Relaxed structures: R3m InSe(0001) on F-43m BN(110)

5 cells of InSe(0001) on 8 of BN(110), with [10-10] along [001]; the film is strained by +3.7% and +1.6% in the plane and −1.7% along its normal. The learned potential PET-MAD placed the film on the substrate, for up to three pairs of terminations. DFT then relaxed up to 6 Å on each side of the interface, with the rest of the substrate held and the rest of the film rigid, and the same atoms of each slab alone.

The strained slab of R3m InSe(0001) alone (30 In and 30 Se atoms), relaxed in r2SCAN+rVV10:
60
Lattice="0 7.2211 0 -10.2122 -3.6106 0 0 0 35.84" pbc="T T F"
Se -8.45 -2.778 7.018
Se -6.408 0.832 7.016
Se -2.323 0.833 7.018
Se -4.364 4.442 7.018
Se -0.28 4.444 7.019
In -8.45 -0.386 8.231
In -4.366 -0.386 8.232
In -6.407 3.224 8.231
In -2.321 3.224 8.232
In -0.281 6.836 8.232
In -8.456 -0.395 11.029
In -4.37 -0.396 11.029
In -6.414 3.213 11.029
In -2.329 3.213 11.029
In -0.286 6.824 11.029
Se -8.456 -2.786 12.238
Se -6.414 0.824 12.238
Se -2.329 0.824 12.238
Se -4.371 4.435 12.238
Se -0.286 4.435 12.238
Se -6.414 -1.581 15.308
Se -8.457 2.03 15.308
Se -4.372 2.03 15.308
Se -0.287 2.03 15.308
Se -2.329 5.641 15.308
In -8.456 -2.8 16.521
In -6.414 0.811 16.521
In -2.329 0.811 16.521
In -4.371 4.421 16.521
In -0.286 4.421 16.521
In -8.456 -2.801 19.317
In -6.414 0.809 19.317
In -2.329 0.809 19.317
In -4.371 4.42 19.317
In -0.286 4.42 19.317
Se -6.414 -1.583 20.529
Se -8.456 2.028 20.529
Se -4.371 2.028 20.529
Se -0.286 2.028 20.529
Se -2.329 5.638 20.529
Se -8.457 -0.377 23.6
Se -4.372 -0.377 23.6
Se -6.414 3.234 23.6
Se -2.329 3.234 23.6
Se -0.287 6.844 23.6
In -6.414 -1.596 24.812
In -8.456 2.014 24.812
In -4.371 2.014 24.812
In -0.286 2.014 24.812
In -2.329 5.625 24.812
In -6.41 -1.588 27.609
In -8.452 2.022 27.609
In -4.367 2.022 27.609
In -0.282 2.022 27.609
In -2.325 5.633 27.609
Se -8.452 -0.369 28.824
Se -4.367 -0.369 28.824
Se -6.409 3.241 28.824
Se -2.325 3.241 28.824
Se -0.282 6.852 28.824
